Relaxed structures from a DFT study of an O vacancy near the interface of Al2O3 on GaN(0001)

They can include metastable forms and reference structures, such as a clean host or a free molecule. Learned potentials proposed many of the starting structures, and made any amorphous part.

A periodic cell (Al52Ga75H4N75O78, charge +2), relaxed in HSE06:
284
Lattice="11.4785 0 0 -0.4415 11.47 0 -0.3313 -0.3754 23.6772" pbc="T T T"
N 7.889 5.548 0.021
N 3.422 0.924 0.051
N 8.711 2.453 0.137
N 2.526 4.029 0.069
N 10.943 4.778 0.112
N 4.784 6.309 0.064
N 3.926 9.377 0.114
N 0.822 10.13 0.133
N 9.154 10.846 0.054
N 0.323 1.707 0.192
N 1.679 7.077 0.224
N 10.054 7.841 0.279
N 6.959 8.603 0.258
N 6.518 0.182 0.412
Ga 2.134 2.224 0.742
Ga 7.365 3.771 0.7
Ga 4.324 4.511 0.712
Ga 8.346 0.677 0.829
Ga 5.154 1.524 0.77
Ga 10.462 3.013 0.792
Ga 1.217 5.257 0.797
Ga 9.597 6.021 0.82
Ga 6.562 6.766 0.788
Ga 3.49 7.584 0.77
Ga 0.349 8.367 0.85
Ga 2.583 10.643 0.798
Ga 10.909 11.355 0.766
Ga 8.725 9.128 0.888
Ga 5.627 9.83 0.933
N 5.18 1.472 2.72
N 2.103 2.217 2.691
N 10.492 2.985 2.726
N 7.394 3.748 2.673
N 4.308 4.514 2.675
N 1.222 5.275 2.729
N 6.531 6.794 2.73
N 3.439 7.575 2.715
N 2.554 10.632 2.735
N 10.93 11.386 2.713
N 8.305 0.684 2.761
N 9.614 6.029 2.754
N 0.354 8.34 2.768
N 8.732 9.11 2.802
N 5.631 9.855 2.831
Ga 6.516 0.2 3.389
Ga 3.424 0.953 3.378
Ga 0.34 1.704 3.366
Ga 8.72 2.484 3.372
Ga 5.635 3.251 3.354
Ga 2.549 3.997 3.36
Ga 10.941 4.76 3.397
Ga 7.844 5.512 3.377
Ga 4.757 6.29 3.358
Ga 1.677 7.053 3.389
Ga 10.06 7.815 3.403
Ga 6.966 8.574 3.423
Ga 3.855 9.35 3.417
Ga 0.784 10.129 3.395
Ga 9.18 10.893 3.43
N 6.515 0.191 5.329
N 3.415 0.943 5.322
N 0.337 1.697 5.318
N 8.727 2.473 5.325
N 5.636 3.24 5.301
N 2.537 3.994 5.314
N 10.937 4.755 5.341
N 7.845 5.522 5.318
N 4.751 6.297 5.305
N 1.66 7.048 5.331
N 10.057 7.813 5.343
N 3.856 9.355 5.349
N 0.774 10.114 5.336
N 6.966 8.591 5.357
N 9.176 10.886 5.362
Ga 4.307 4.51 5.938
Ga 11.384 -0.08 6
Ga 8.28 0.687 5.981
Ga 5.182 1.459 5.957
Ga 2.093 2.213 5.978
Ga 10.497 2.969 5.98
Ga 7.399 3.744 5.964
Ga 1.218 5.268 5.989
Ga 9.608 6.029 5.976
Ga 6.523 6.798 5.958
Ga 3.421 7.564 5.967
Ga 0.341 8.325 5.987
Ga 8.743 9.094 5.99
Ga 5.63 9.876 5.972
Ga 2.532 10.633 5.984
N -0.089 -0.097 7.949
N 8.277 0.672 7.93
N 5.167 1.458 7.902
N 2.084 2.207 7.938
N 10.504 2.959 7.938
N 7.4 3.741 7.912
N 4.303 4.513 7.878
N 9.601 6.022 7.923
N 6.529 6.812 7.897
N 3.411 7.567 7.907
N 0.339 8.31 7.939
N 8.757 9.09 7.933
N 5.621 9.886 7.92
N 2.521 10.627 7.928
N 1.205 5.264 7.957
Ga 8.726 2.456 8.544
Ga 5.62 3.238 8.518
Ga 2.557 3.99 8.544
Ga 4.756 6.302 8.494
Ga 6.969 8.614 8.514
Ga 3.849 9.355 8.54
Ga 6.494 0.21 8.573
Ga 3.414 0.932 8.569
Ga 0.33 1.67 8.611
Ga 10.899 4.752 8.585
Ga 7.836 5.53 8.558
Ga 1.663 7.054 8.588
Ga 10.059 7.789 8.591
Ga 0.776 10.081 8.607
Ga 9.179 10.88 8.582
N 4.766 6.322 10.412
N 6.978 8.658 10.444
N 6.452 0.261 10.536
N 3.386 0.921 10.527
N 8.728 2.456 10.481
N 5.612 3.256 10.455
N 2.583 3.987 10.507
N 7.809 5.531 10.521
N 10.06 7.753 10.548
N 3.834 9.356 10.482
N 9.193 10.885 10.53
N 0.32 1.631 10.603
N 10.87 4.747 10.568
N 1.678 7.023 10.577
N 0.784 10.015 10.569
Ga 7.384 3.721 11.042
Ga 1.209 5.216 11.037
Ga 5.618 9.909 11.035
Ga 2.098 2.209 11.131
Ga 10.465 2.931 11.13
Ga 4.359 4.571 11.083
Ga 6.499 6.86 11.052
Ga 3.471 7.569 11.108
Ga 8.757 9.104 11.089
Ga 8.262 0.676 11.175
Ga 5.098 1.541 11.188
Ga 2.522 10.602 11.175
Ga 9.525 6.023 11.278
Ga 0.326 8.238 11.26
Ga -0.529 11.267 11.272
H 8.312 0.655 12.717
O 6.564 7.334 12.826
O 5.33 9.916 12.847
O 7.32 3.367 12.873
O 4.763 4.816 12.921
O 1.105 5.017 12.895
O 3.814 7.429 12.924
O 9.045 8.946 12.923
O 4.638 2.07 12.984
O 1.846 2.409 12.975
O 10.424 3.009 13.081
O -0.257 10.692 13.071
O 2.556 10.826 13.065
O 9.04 6.139 13.154
O 0.218 7.862 13.191
Al 5.63 3.379 13.729
Al 0.587 3.486 13.745
Al 8.11 7.654 13.657
Al 5.277 8.299 13.768
Al 8.756 2.91 13.87
Al 4.169 10.804 13.883
Al 3.959 6.016 14.005
Al 0.849 6.389 13.97
Al 10.542 9.21 14.04
Al 3.027 2.378 14.314
Al 1.125 11.149 14.255
O 8.688 1.346 14.759
O 6.916 8.577 14.845
O 5.571 0.432 14.88
Al 9.348 5.773 14.934
O 2.368 6.197 14.928
O 4.197 9.34 14.888
O 4.147 3.671 14.981
O -0.282 5.426 14.971
O 0.424 0.815 15.09
O 5.051 6.84 15.099
O 3.077 0.776 15.156
O 6.654 2.957 15.208
O 9.003 4.037 15.166
O 9.55 7.654 15.155
O 9.432 10.234 15.187
Al 10.167 0.477 15.335
O 1.41 3.14 15.31
O 0.676 9.694 15.267
Al 7.047 1.127 15.529
O 7.503 5.92 15.703
Al 7.953 9.585 15.884
Al 6.454 7.299 16.159
Al 4.528 0.842 16.344
Al 7.494 4.18 16.256
Al 3.949 9.043 16.526
O 7.253 11.03 16.513
Al 0.669 1.963 16.55
Al 4.434 3.918 16.699
Al -0.198 5.026 16.706
Al 2.352 6.407 16.713
O 2.417 8.201 16.836
O 10.4 1.315 16.851
Al 0.878 9.212 16.93
O 9.698 5.823 17
O 6.164 1.348 17.122
Al 9.485 7.612 17.077
O 7.843 8.274 17.1
O 3.879 2.331 17.24
O 3.923 10.702 17.224
O 5.998 4.436 17.386
O 5.127 7.991 17.43
O -0.074 3.456 17.482
O 3.411 5.177 17.465
O 0.819 6.166 17.481
O 10.684 8.881 17.497
O 8.515 3.712 17.75
Al 7.17 0.283 18.03
Al 9.629 2.37 17.992
O 1.559 1.426 18.116
O 1.608 9.934 18.492
Al 8.99 5.245 18.638
O 8.528 1.083 18.722
Al 3.223 2.272 18.858
O 9.468 7.179 19.01
Al 4.436 7.534 18.991
Al 3.967 10.747 18.97
Al 1.531 0.029 19.248
Al 5.998 4.541 19.178
O 2.152 3.678 19.324
O 2.711 6.952 19.255
Al 10.251 9.256 19.258
O -0.578 10.97 19.319
O 5.681 11.12 19.311
Al 0.314 3.424 19.352
O 10.629 4.867 19.409
Al 3.168 5.197 19.364
O 10.596 2.126 19.504
O 3.384 0.592 19.591
O 4.924 5.94 19.563
Al 1.965 8.524 19.635
O 3.827 9.107 19.629
Al 9.87 0.433 19.704
O 4.846 3.229 19.698
Al -0.515 6.573 19.721
O 7.587 5.135 19.754
O 0.227 8.147 19.789
O 8.782 10.111 19.902
Al 6.31 -0.14 21.024
O 1.602 -0.179 21.215
O 0.537 3.651 21.278
O 3.11 5.12 21.261
O 9.291 0.684 21.421
O 6.613 1.606 21.426
O 2.025 8.824 21.436
O 10.617 6.225 21.489
O 3.402 2.304 21.581
Al 5.197 2.898 21.6
O 8.878 3.78 21.6
O 5.883 4.639 21.587
O 4.975 7.73 21.566
O 4.199 10.861 21.596
Al 7.616 5.185 21.678
O 7.927 7.118 21.663
O 10.257 9.166 21.679
O 6.878 9.988 21.673
Al 3.157 0.537 21.814
Al 8.725 10.378 21.758
Al 2.228 3.675 21.867
Al 10.556 4.442 21.917
Al 4.593 5.899 21.858
Al 3.721 9.089 21.914
Al 8.338 2.078 21.967
Al 0.542 9.741 21.96
Al 9.632 7.525 22.145
Al 6.621 8.26 22.108
H -0.032 1.33 22.851
H 1.329 6.72 22.884
H 6.14 -0.331 23.099
N 5.282 2.863 23.638

A periodic cell (Al52Ga75H4N75O78, charge +1, net moment 1 μB), relaxed in HSE06:
284
Lattice="11.4785 0 0 -0.4415 11.47 0 -0.3313 -0.3754 23.6772" pbc="T T T"
N 7.864 5.521 0.031
N 0.79 10.084 0.018
N 8.739 2.46 0.099
N 2.529 4.017 0.068
N 10.951 4.788 0.12
N 4.767 6.303 0.119
N 6.535 0.18 0.231
N 0.334 1.692 0.179
N 1.687 7.067 0.244
N 3.932 9.364 0.15
N 9.131 10.879 0.236
N 10.035 7.836 0.275
N 6.968 8.571 0.315
Ga 5.155 1.502 0.675
Ga 2.158 2.202 0.696
Ga 7.359 3.746 0.668
Ga 4.312 4.493 0.73
Ga 2.547 10.628 0.722
Ga 8.3 0.736 0.844
Ga 10.474 3.011 0.768
Ga 1.224 5.247 0.799
Ga 9.583 6.007 0.81
Ga 6.55 6.724 0.83
Ga 3.482 7.583 0.807
Ga 0.342 8.356 0.825
Ga 10.955 11.341 0.769
Ga 8.729 9.102 0.94
Ga 5.643 9.868 0.885
N 5.187 1.455 2.659
N 2.115 2.209 2.662
N 10.503 2.978 2.714
N 7.399 3.739 2.665
N 4.309 4.508 2.693
N 1.229 5.27 2.736
N 3.442 7.572 2.742
N 2.543 10.625 2.687
N 10.949 11.379 2.715
N 8.291 0.696 2.768
N 9.614 6.023 2.753
N 6.529 6.785 2.761
N 0.354 8.335 2.757
N 8.736 9.101 2.84
N 5.641 9.871 2.796
Ga 3.433 0.941 3.337
Ga 5.64 3.231 3.327
Ga 6.51 0.206 3.383
Ga 0.356 1.702 3.351
Ga 8.729 2.491 3.369
Ga 2.552 3.984 3.354
Ga 10.946 4.753 3.389
Ga 7.848 5.499 3.378
Ga 4.755 6.28 3.374
Ga 1.675 7.05 3.39
Ga 10.069 7.804 3.41
Ga 6.959 8.578 3.42
Ga 3.86 9.363 3.386
Ga 0.794 10.12 3.39
Ga 9.186 10.9 3.415
N 6.521 0.192 5.324
N 3.426 0.94 5.295
N 0.35 1.696 5.308
N 8.742 2.475 5.322
N 5.644 3.232 5.287
N 2.544 3.988 5.311
N 10.946 4.752 5.339
N 7.853 5.52 5.32
N 4.758 6.295 5.318
N 1.667 7.047 5.336
N 3.864 9.361 5.329
N 0.786 10.112 5.335
N 10.068 7.81 5.35
N 6.969 8.593 5.355
N 9.189 10.89 5.353
Ga 4.316 4.503 5.931
Ga -0.081 -0.078 5.996
Ga 8.292 0.69 5.97
Ga 5.186 1.456 5.95
Ga 2.106 2.206 5.97
Ga 10.512 2.965 5.978
Ga 7.407 3.74 5.955
Ga 1.229 5.264 5.987
Ga 9.616 6.025 5.975
Ga 6.532 6.799 5.958
Ga 3.431 7.572 5.962
Ga 0.351 8.327 5.99
Ga 8.75 9.097 5.981
Ga 5.635 9.877 5.964
Ga 2.544 10.636 5.977
N 8.297 0.675 7.919
N 5.176 1.456 7.896
N 2.099 2.205 7.931
N 10.523 2.955 7.938
N 7.415 3.743 7.901
N 4.315 4.514 7.873
N 9.612 6.024 7.921
N 6.543 6.816 7.899
N 3.428 7.577 7.907
N 0.353 8.318 7.942
N 8.769 9.095 7.928
N 5.634 9.886 7.909
N 2.536 10.634 7.924
N -0.069 -0.091 7.95
N 1.221 5.264 7.958
Ga 8.74 2.459 8.541
Ga 5.637 3.239 8.508
Ga 2.573 3.981 8.545
Ga 4.771 6.303 8.493
Ga 6.981 8.62 8.516
Ga 3.865 9.369 8.543
Ga 6.514 0.208 8.555
Ga 3.424 0.938 8.585
Ga 0.354 1.675 8.63
Ga 10.91 4.75 8.578
Ga 7.846 5.53 8.559
Ga 1.679 7.059 8.579
Ga 10.071 7.792 8.585
Ga 0.795 10.088 8.616
Ga 9.199 10.885 8.579
N 5.635 3.261 10.434
N 4.785 6.323 10.416
N 6.995 8.67 10.449
N 6.493 0.252 10.502
N 3.401 0.934 10.542
N 8.743 2.464 10.477
N 2.602 3.981 10.508
N 7.817 5.536 10.521
N 10.075 7.758 10.541
N 3.856 9.38 10.485
N 9.223 10.892 10.527
N 0.351 1.643 10.63
N 10.88 4.748 10.554
N 1.701 7.033 10.564
N 0.808 10.024 10.582
Ga 1.226 5.221 11.006
Ga 10.477 2.934 11.14
Ga 7.394 3.724 11.056
Ga 4.38 4.56 11.073
Ga 6.516 6.874 11.067
Ga 3.494 7.59 11.087
Ga 8.779 9.115 11.088
Ga 5.638 9.926 11.055
Ga 8.286 0.68 11.166
Ga 5.154 1.526 11.165
Ga 2.127 2.221 11.211
Ga 2.543 10.622 11.21
Ga 9.538 6.024 11.264
Ga 0.344 8.242 11.251
Ga -0.505 11.277 11.293
H 8.331 0.655 12.708
O 1.094 5.037 12.84
O 6.59 7.388 12.835
O 4.82 1.925 12.943
O 7.319 3.379 12.885
O 4.76 4.771 12.926
O 3.888 7.502 12.892
O 9.084 8.968 12.923
O 5.347 9.989 12.876
O 1.84 2.471 13.059
O 10.393 3.008 13.081
O 9.036 6.14 13.132
O -0.236 10.715 13.095
O 2.568 10.852 13.103
O 0.229 7.864 13.172
Al 5.603 3.303 13.744
Al 8.15 7.677 13.653
Al 0.503 3.594 13.786
Al 5.3 8.376 13.796
Al 8.727 2.897 13.884
Al 4.027 6.066 13.922
Al 0.836 6.384 13.939
Al 4.184 10.888 13.924
Al 10.581 9.217 14.055
Al 1.137 11.154 14.309
Al 2.819 2.42 14.556
O 8.647 1.33 14.763
O -0.3 5.25 14.828
O 2.425 6.202 14.771
Al 9.333 5.734 14.901
O 6.977 8.606 14.861
O 5.517 0.465 15.019
O 4.111 3.598 15.012
O 4.258 9.415 14.966
O 5.079 6.859 15.072
O 9.633 7.619 15.114
O 0.406 0.796 15.166
O 3.017 0.772 15.249
O 6.641 2.972 15.241
O 8.978 4.013 15.188
O 0.723 9.647 15.246
O 9.453 10.237 15.221
Al 10.138 0.495 15.366
O 1.327 3.164 15.377
Al 7.012 1.167 15.59
O 7.532 5.931 15.668
Al 7.973 9.625 15.937
Al 6.506 7.306 16.11
Al 7.471 4.211 16.293
Al 4.484 0.839 16.497
Al 2.42 6.474 16.521
O 7.249 11.072 16.544
Al 0.609 1.958 16.635
Al -0.168 5.032 16.623
Al 4.062 9.156 16.646
Al 4.362 3.954 16.736
O 10.324 1.404 16.855
O 0.762 6.429 16.946
O 2.583 8.207 16.863
Al 0.984 9.12 16.896
O 9.732 5.819 16.98
Al 9.625 7.601 17.009
O 7.968 8.269 17.109
O 6.139 1.409 17.216
O 3.814 2.368 17.295
O 5.934 4.52 17.381
O 3.271 5.228 17.444
O 5.338 8.06 17.361
O 10.787 8.872 17.449
O -0.059 3.524 17.519
O 3.96 10.744 17.457
O 8.502 3.806 17.791
Al 9.571 2.447 18.024
Al 7.151 0.333 18.065
O 1.481 1.393 18.136
O 1.556 9.857 18.491
O 8.495 1.157 18.743
Al 9.075 5.347 18.69
Al 3.288 2.331 18.975
O 9.703 7.229 19.027
Al 5.048 7.709 19.057
Al 10.265 9.257 19.132
Al 1.504 -0.024 19.217
Al 5.909 4.639 19.196
O 5.907 10.725 19.226
O 2.121 3.684 19.35
Al 4.076 10.674 19.342
O -0.661 10.988 19.33
Al 0.299 3.455 19.389
Al 2.94 5.314 19.368
O 3.752 8.828 19.446
O 8.655 10.037 19.356
O 10.546 2.184 19.526
O 10.708 4.952 19.456
O 4.694 6.052 19.457
O 1.69 6.644 19.476
O 3.387 0.617 19.597
Al 9.846 0.493 19.679
O 4.787 3.31 19.669
O 7.539 5.258 19.697
Al 1.937 8.445 19.655
Al -0.187 6.651 19.817
Al 7.079 9.55 19.766
O 0.127 8.491 20.106
O 1.581 -0.285 21.131
O 6.713 2.091 21.328
O 0.536 3.631 21.312
O 3.072 5.148 21.288
O 3.992 10.654 21.305
O 9.25 0.59 21.391
O 3.4 2.297 21.541
O 5.825 4.768 21.515
O 2.075 8.656 21.466
O 7.196 9.607 21.536
Al 5.23 2.947 21.556
O 8.946 3.859 21.577
O 10.749 6.308 21.552
O 4.988 7.695 21.619
Al 3.161 0.47 21.667
Al 7.602 5.135 21.65
O 7.958 6.972 21.684
O 10.003 9.248 21.714
Al 0.486 9.585 21.757
Al 8.323 2.127 21.892
Al 2.238 3.66 21.858
Al 10.598 4.511 21.916
Al 4.52 5.912 21.929
Al 3.703 9.037 21.973
Al 9.615 7.526 22.126
Al 8.717 10.432 22.088
Al 6.66 8.067 22.196
H -0.014 1.306 22.837
H 6.21 -0.226 22.889
H 1.354 6.716 22.903
N 3.094 0.518 23.64
N 5.261 2.882 23.642

A periodic cell (Al52Ga75H4N75O78, charge +1, net moment 1 μB), relaxed in HSE06:
284
Lattice="11.4785 0 0 -0.4415 11.47 0 -0.3313 -0.3754 23.6772" pbc="T T T"
N 7.869 5.493 0.037
N 0.819 10.066 0.037
N 8.746 2.449 0.112
N 2.54 3.996 0.055
N 10.962 4.768 0.123
N 4.775 6.287 0.125
N 3.944 9.341 0.137
N 9.121 10.855 0.137
N 6.541 0.163 0.217
N 0.341 1.674 0.172
N 1.694 7.047 0.247
N 6.977 8.563 0.236
N 10.044 7.813 0.281
Ga 5.169 1.483 0.679
Ga 2.166 2.18 0.684
Ga 7.364 3.726 0.679
Ga 4.32 4.472 0.727
Ga 2.567 10.608 0.729
Ga 10.938 11.315 0.727
Ga 8.317 0.703 0.809
Ga 10.483 2.993 0.771
Ga 1.236 5.225 0.795
Ga 9.588 5.989 0.807
Ga 6.564 6.724 0.804
Ga 3.488 7.566 0.805
Ga 0.348 8.337 0.828
Ga 8.729 9.098 0.893
Ga 5.661 9.844 0.857
N 8.293 0.677 2.746
N 5.189 1.44 2.662
N 2.114 2.192 2.657
N 10.501 2.964 2.718
N 7.397 3.725 2.674
N 4.309 4.493 2.694
N 1.229 5.254 2.737
N 6.532 6.779 2.744
N 3.441 7.558 2.742
N 2.547 10.61 2.692
N 10.939 11.361 2.689
N 9.611 6.008 2.754
N 0.352 8.319 2.76
N 8.731 9.091 2.808
N 5.644 9.853 2.776
Ga 3.433 0.927 3.333
Ga 0.351 1.681 3.338
Ga 5.638 3.216 3.33
Ga 6.515 0.187 3.369
Ga 8.725 2.471 3.362
Ga 2.55 3.968 3.351
Ga 10.942 4.741 3.387
Ga 7.844 5.488 3.374
Ga 4.759 6.268 3.365
Ga 1.673 7.036 3.388
Ga 10.059 7.795 3.397
Ga 6.961 8.566 3.409
Ga 3.865 9.349 3.381
Ga 0.788 10.108 3.376
Ga 9.181 10.883 3.401
N 6.514 0.178 5.317
N 3.417 0.929 5.294
N 0.338 1.683 5.303
N 8.728 2.463 5.323
N 5.636 3.222 5.292
N 2.534 3.978 5.313
N 10.932 4.745 5.34
N 7.841 5.511 5.323
N 4.751 6.286 5.317
N 1.656 7.038 5.337
N 10.051 7.802 5.346
N 3.859 9.349 5.328
N 0.772 10.101 5.327
N 9.174 10.877 5.347
N 6.96 8.583 5.351
Ga 5.178 1.443 5.944
Ga 4.307 4.494 5.929
Ga 11.381 -0.091 5.988
Ga 8.28 0.678 5.971
Ga 2.094 2.193 5.962
Ga 10.498 2.956 5.971
Ga 7.397 3.733 5.961
Ga 1.214 5.255 5.981
Ga 9.601 6.019 5.977
Ga 6.524 6.792 5.96
Ga 3.421 7.56 5.957
Ga 0.334 8.318 5.984
Ga 8.736 9.088 5.984
Ga 5.628 9.867 5.965
Ga 2.531 10.623 5.966
N -0.095 -0.102 7.945
N 8.275 0.669 7.928
N 5.161 1.447 7.893
N 2.08 2.195 7.928
N 10.498 2.953 7.937
N 7.397 3.742 7.918
N 4.302 4.509 7.877
N 9.586 6.022 7.932
N 6.528 6.816 7.909
N 3.408 7.569 7.907
N 0.324 8.31 7.944
N 8.744 9.09 7.938
N 5.619 9.881 7.916
N 2.513 10.622 7.917
N 1.194 5.258 7.955
Ga 8.721 2.452 8.548
Ga 5.618 3.226 8.51
Ga 2.55 3.979 8.525
Ga 4.756 6.301 8.492
Ga 6.96 8.617 8.539
Ga 3.847 9.363 8.535
Ga 6.492 0.204 8.569
Ga 3.409 0.923 8.568
Ga 0.324 1.666 8.611
Ga 10.882 4.748 8.584
Ga 7.824 5.532 8.583
Ga 1.653 7.052 8.572
Ga 10.042 7.789 8.6
Ga 0.77 10.08 8.611
Ga 9.175 10.877 8.59
N 5.608 3.243 10.448
N 4.766 6.327 10.42
N 6.455 0.262 10.527
N 3.381 0.915 10.528
N 8.719 2.461 10.49
N 2.574 3.982 10.486
N 6.961 8.674 10.481
N 3.83 9.376 10.476
N 9.192 10.889 10.543
N 0.311 1.635 10.608
N 10.841 4.755 10.568
N 7.784 5.544 10.564
N 1.664 7.027 10.564
N 10.033 7.762 10.564
N 0.775 10.017 10.581
Ga 4.353 4.558 11.045
Ga 1.194 5.212 11.003
Ga 2.095 2.205 11.133
Ga 10.454 2.935 11.144
Ga 7.369 3.719 11.062
Ga 6.482 6.888 11.117
Ga 3.457 7.59 11.062
Ga 8.745 9.119 11.13
Ga 5.598 9.936 11.08
Ga 8.257 0.679 11.189
Ga 5.101 1.524 11.189
Ga 2.514 10.603 11.205
Ga 9.503 6.038 11.318
Ga 0.307 8.237 11.258
Ga -0.53 11.273 11.298
H 8.289 0.637 12.73
O 1.071 5.002 12.844
O 7.303 3.359 12.892
O 4.766 4.778 12.887
O 6.542 7.444 12.901
O 3.836 7.504 12.873
O 5.272 10.021 12.896
O 4.683 1.977 13
O 1.86 2.403 12.969
O 9.033 8.995 12.978
O 10.415 3.01 13.099
O -0.265 10.713 13.109
O 2.529 10.799 13.088
O 9.006 6.198 13.215
O 0.158 7.837 13.168
Al 0.588 3.5 13.743
Al 8.105 7.72 13.742
Al 5.615 3.327 13.761
Al 5.198 8.413 13.782
Al 8.743 2.945 13.905
Al 3.96 6.032 13.857
Al 0.795 6.367 13.926
Al 4.111 10.949 13.997
Al 10.551 9.241 14.089
Al 1.131 11.069 14.318
Al 2.995 2.329 14.361
O 2.391 6.178 14.729
O 8.711 1.379 14.771
O -0.308 5.334 14.899
O 5.609 0.473 15.016
O 4.146 3.622 14.975
Al 9.337 5.804 15.003
O 6.955 8.567 15.031
O 4.25 9.436 14.997
O 4.953 6.813 15.053
O 0.499 0.739 15.229
O 3.173 0.681 15.151
O 8.917 4.097 15.182
O 0.691 9.534 15.228
O 6.654 2.977 15.251
O 1.469 3.089 15.264
O 9.463 7.7 15.263
O 9.466 10.286 15.256
Al 10.207 0.542 15.386
Al 7.085 1.181 15.599
O 7.495 5.982 15.855
Al 8.014 9.636 16.014
Al 6.299 7.216 16.074
Al 7.446 4.217 16.326
Al 4.58 0.849 16.505
Al 2.498 6.516 16.456
O 7.319 11.129 16.532
Al 0.738 2.051 16.61
Al 4.331 3.957 16.705
Al -0.098 5.219 16.677
Al 4.107 9.196 16.689
O 10.416 1.596 16.789
O 0.787 6.732 16.831
O 2.688 8.209 16.847
Al 0.957 8.838 16.843
O 9.755 5.868 17.013
O 6.207 1.425 17.244
Al 9.52 7.643 17.221
O 3.866 2.358 17.262
O 5.898 4.501 17.383
O 3.218 5.219 17.401
O 5.343 8.02 17.375
O 0.225 3.695 17.471
O 7.999 8.614 17.524
O 10.756 8.877 17.479
O 4.044 10.771 17.488
O 8.521 3.815 17.782
Al 9.537 2.436 18.015
Al 7.197 0.313 18.073
O 1.618 1.444 18.119
O 1.53 9.78 18.437
O 8.557 1.129 18.73
Al 9.079 5.321 18.731
Al 3.321 2.302 18.945
Al 1.677 -0.028 19.148
O 9.626 7.137 19.078
Al 5.087 7.675 19.104
Al 10.502 9.495 19.102
O 6.072 10.546 19.129
Al 5.899 4.599 19.201
O -0.063 -0.289 19.275
Al 0.364 3.496 19.344
O 2.192 3.675 19.392
O 10.746 4.958 19.433
Al 2.937 5.323 19.372
O 4.678 6.008 19.424
O 1.672 6.636 19.438
O 3.787 8.821 19.44
Al 7.386 9.303 19.36
Al 4.235 10.639 19.379
O 10.579 2.26 19.451
O 8.896 10.15 19.515
O 3.477 0.57 19.577
Al 1.964 8.436 19.639
Al 9.934 0.555 19.705
O 4.827 3.244 19.674
O 7.529 5.195 19.705
Al -0.214 6.664 19.839
O 0.139 8.492 20.087
O 1.228 11.122 21.115
O 6.741 2.059 21.338
O 0.555 3.62 21.295
O 3.072 5.154 21.294
O 7.304 9.468 21.295
O 4.074 10.629 21.312
O 9.325 0.628 21.4
O 3.425 2.262 21.545
O 5.824 4.739 21.521
O 2.105 8.611 21.454
Al 5.25 2.913 21.557
O 8.971 3.839 21.575
O 10.781 6.291 21.563
O 5.004 7.654 21.572
Al 3.209 0.436 21.678
Al 7.609 5.097 21.661
O 7.998 6.903 21.69
Al 2.259 3.638 21.832
O 10.094 9.221 21.767
Al 0.533 9.559 21.79
Al 8.349 2.112 21.91
Al 10.623 4.49 21.92
Al 4.528 5.887 21.943
Al 8.729 10.382 21.931
Al 3.736 9.003 21.958
Al 9.637 7.509 22.131
Al 6.701 8.053 22.095
H -0.02 1.303 22.831
H 6.205 -0.237 22.874
H 1.362 6.694 22.906
N 3.114 0.494 23.644
N 5.272 2.861 23.646
